Relaxed structures: P63/mmc C(0001) on Pnma MoO3(100)

17 cells of C(0001) on 6 of MoO3(100), with [7-5-20] along [012]; the film is strained by +0.3% and −3.1% in the plane and +0.1% along its normal. The learned potential PET-MAD placed the film on the substrate, for up to three pairs of terminations. DFT then relaxed up to 6 Å on each side of the interface, with the rest of the substrate held and the rest of the film rigid, and the same atoms of each slab alone.

The interface (C136Mo36O108), relaxed in r2SCAN+rVV10:
280
Lattice="3.6869 7.8029 0 -7.3737 7.8029 0 0 0 48" pbc="T T F"
O -2.768 4.014 7.329
O 0.919 4.014 7.329
O -6.455 7.915 7.329
O -2.768 7.915 7.329
O 0.919 7.915 7.329
O -2.768 11.816 7.329
Mo -2.768 4.184 8.985
Mo 0.919 4.184 8.985
Mo -6.454 8.085 8.985
Mo -2.768 8.085 8.985
Mo 0.919 8.085 8.985
Mo -2.768 11.987 8.985
O 0.918 2.015 9.202
O -2.769 5.917 9.202
O 0.918 5.917 9.202
O -2.769 9.818 9.202
O 0.918 9.818 9.202
O -2.769 13.72 9.202
O -0.925 3.886 9.526
O -4.612 7.787 9.526
O -0.925 7.787 9.526
O 2.762 7.787 9.526
O -4.612 11.689 9.526
O -0.925 11.689 9.526
O -2.769 3.903 11.363
O 0.917 3.903 11.363
O -6.456 7.804 11.363
O -2.769 7.804 11.363
O 0.917 7.804 11.363
O -2.77 11.706 11.363
O -0.927 1.88 11.663
O -4.614 5.781 11.663
O -0.927 5.781 11.663
O -4.614 9.682 11.663
O -0.927 9.682 11.663
O -4.614 13.584 11.663
Mo -0.923 3.609 11.891
Mo -4.61 7.511 11.891
Mo -0.923 7.511 11.891
Mo 2.764 7.51 11.891
Mo -4.61 11.412 11.891
Mo -0.923 11.412 11.891
O -0.922 3.767 13.556
O -4.609 7.669 13.556
O -0.922 7.669 13.556
O 2.765 7.669 13.556
O -4.609 11.57 13.556
O -0.922 11.57 13.556
O -2.765 5.718 14.15
O 0.922 5.718 14.15
O -6.452 9.62 14.15
O -2.765 9.62 14.15
O 0.922 9.62 14.15
O -2.765 13.521 14.15
Mo -2.765 5.553 15.816
Mo 0.922 5.553 15.816
Mo -6.452 9.454 15.816
Mo -2.765 9.454 15.816
Mo 0.922 9.454 15.816
Mo -2.765 13.355 15.816
O -2.765 3.819 16.039
O 0.922 3.819 16.039
O -6.452 7.721 16.039
O -2.765 7.721 16.039
O 0.922 7.721 16.039
O -2.765 11.622 16.039
O -0.922 1.95 16.347
O -4.609 5.852 16.347
O -0.922 5.852 16.347
O 2.765 5.852 16.347
O -4.609 9.753 16.347
O -0.922 9.753 16.347
O 0.922 1.951 18.167
O -2.765 5.853 18.167
O 0.922 5.853 18.167
O -2.765 9.754 18.167
O 0.922 9.754 18.167
O -2.765 13.655 18.167
O -0.922 3.984 18.476
O -4.609 7.885 18.476
O -0.922 7.885 18.476
O 2.765 7.885 18.476
O -4.609 11.787 18.476
O -0.922 11.787 18.476
Mo -0.922 2.25 18.698
Mo -4.609 6.152 18.698
Mo -0.922 6.152 18.698
Mo 2.765 6.152 18.698
Mo -4.609 10.053 18.698
Mo -0.922 10.053 18.698
O -0.922 2.085 20.364
O -4.609 5.986 20.364
O -0.922 5.986 20.364
O 2.765 5.986 20.364
O -4.609 9.888 20.364
O -0.922 9.888 20.364
O -2.765 4.035 20.959
O 0.922 4.035 20.959
O -6.452 7.937 20.959
O -2.765 7.937 20.959
O 0.922 7.937 20.959
O -2.765 11.838 20.959
Mo -2.766 4.202 22.62
Mo 0.921 4.202 22.62
Mo -6.452 8.103 22.62
Mo -2.767 8.104 22.62
Mo 0.922 8.104 22.62
Mo -2.766 12.005 22.62
O 0.921 2.03 22.847
O -2.766 5.932 22.846
O 0.92 5.932 22.846
O -2.769 9.833 22.846
O 0.922 9.834 22.845
O -2.767 13.735 22.846
O -0.922 3.909 23.156
O -4.61 7.808 23.154
O -0.923 7.809 23.152
O 2.765 7.81 23.154
O -4.61 11.71 23.154
O -0.923 11.712 23.152
O -2.766 3.885 24.975
O 0.924 3.885 24.977
O -6.45 7.786 24.978
O -2.766 7.785 24.971
O 0.923 7.785 24.968
O -2.765 11.685 24.966
O -0.919 1.885 25.312
O -4.608 5.782 25.31
O -0.92 5.786 25.305
O -4.609 9.684 25.317
O -0.923 9.685 25.301
O -4.609 13.587 25.308
Mo -0.921 3.64 25.509
Mo -4.606 7.537 25.514
Mo -0.92 7.541 25.504
Mo 2.766 7.539 25.508
Mo -4.605 11.44 25.51
Mo -0.922 11.439 25.508
O -0.925 3.799 27.18
O -4.599 7.685 27.187
O -0.921 7.696 27.176
O 2.757 7.695 27.18
O -4.588 11.593 27.182
O -0.938 11.579 27.181
C -0.584 1.079 30.047
C 0.726 1.535 30.036
C -1.659 1.995 30.042
C 0.935 2.916 30.043
C -1.451 3.374 30.048
C -2.527 4.288 30.033
C 0.067 5.21 30.041
C -2.318 5.669 30.022
C 1.378 5.667 30.042
C -4.704 6.13 30.019
C -1.008 6.126 30.037
C -3.393 6.585 30.015
C -5.78 7.045 30.026
C 1.586 7.048 30.047
C -0.8 7.505 30.044
C -3.186 7.965 30.019
C 0.509 7.962 30.042
C -5.572 8.424 30.028
C -1.876 8.42 30.029
C -4.262 8.88 30.024
C 0.718 9.342 30.032
C -1.667 9.8 30.018
C -4.055 10.26 30.027
C -0.358 10.258 30.026
C -2.745 10.715 30.015
C -5.13 11.176 30.043
C -0.15 11.638 30.031
C -2.535 12.094 30.019
C -4.921 12.554 30.042
C -1.226 12.553 30.026
C -3.611 13.01 30.03
C -3.403 14.39 30.036
C -0.141 3.83 30.05
C 2.896 7.502 30.053
C -1.499 2.043 33.358
C -0.188 2.501 33.358
C -2.573 2.96 33.356
C 0.022 3.88 33.358
C -2.367 4.339 33.355
C 1.332 4.338 33.358
C -1.056 4.793 33.357
C -3.442 5.255 33.354
C 1.537 5.718 33.358
C -0.849 6.172 33.356
C 2.849 6.172 33.358
C -3.234 6.634 33.353
C 0.461 6.633 33.358
C -5.618 7.093 33.354
C -1.923 7.088 33.355
C -4.308 7.551 33.353
C 3.056 7.551 33.358
C -6.693 8.008 33.357
C 0.67 8.012 33.357
C -1.716 8.467 33.354
C 1.982 8.467 33.359
C -4.101 8.93 33.353
C -0.406 8.926 33.356
C -6.487 9.388 33.357
C -2.789 9.384 33.353
C -5.176 9.845 33.356
C -0.197 10.306 33.354
C -2.583 10.763 33.353
C -4.968 11.224 33.356
C -1.272 11.22 33.353
C -3.657 11.68 33.355
C -1.065 12.6 33.353
C -3.45 13.059 33.355
C -2.139 13.516 33.354
C -0.315 1.207 36.666
C -1.392 2.122 36.666
C 1.203 3.043 36.666
C -1.183 3.502 36.666
C -3.568 3.961 36.666
C 0.126 3.958 36.666
C -2.26 4.417 36.666
C 0.336 5.338 36.666
C -2.05 5.797 36.666
C 1.644 5.794 36.666
C -4.436 6.256 36.666
C -0.742 6.253 36.666
C -3.127 6.712 36.666
C -5.513 7.171 36.666
C 1.854 7.174 36.666
C -0.532 7.633 36.666
C 3.162 7.63 36.666
C -2.917 8.092 36.666
C 0.776 8.089 36.666
C -1.609 8.548 36.666
C -5.303 8.551 36.666
C -3.995 9.007 36.666
C -6.381 9.466 36.666
C 0.986 9.469 36.666
C -1.399 9.928 36.666
C -3.785 10.387 36.666
C -0.091 10.384 36.666
C -2.477 10.843 36.666
C -4.862 11.302 36.666
C -2.267 12.223 36.666
C -4.652 12.682 36.666
C -0.959 12.679 36.666
C -3.344 13.138 36.666
C -3.134 14.518 36.666
C -1.341 2.127 40.215
C -0.033 2.583 40.215
C -2.418 3.042 40.215
C 0.177 3.963 40.215
C -2.209 4.422 40.215
C 1.485 4.419 40.215
C -4.594 4.881 40.215
C -0.9 4.878 40.215
C -3.286 5.337 40.215
C 1.695 5.799 40.215
C -0.691 6.258 40.215
C -3.076 6.717 40.215
C 0.618 6.714 40.215
C -5.462 7.176 40.215
C -1.768 7.173 40.215
C -4.153 7.632 40.215
C 3.213 7.635 40.215
C -6.539 8.091 40.215
C 0.827 8.094 40.215
C -1.558 8.553 40.215
C 2.136 8.55 40.215
C -3.944 9.012 40.215
C -0.25 9.009 40.215
C -6.329 9.471 40.215
C -2.635 9.468 40.215
C -5.021 9.927 40.215
C -0.04 10.389 40.215
C -2.426 10.848 40.215
C -4.811 11.307 40.215
C -1.117 11.304 40.215
C -3.503 11.763 40.215
C -3.293 13.143 40.215
C -1.985 13.599 40.215
C -4.37 14.058 40.215
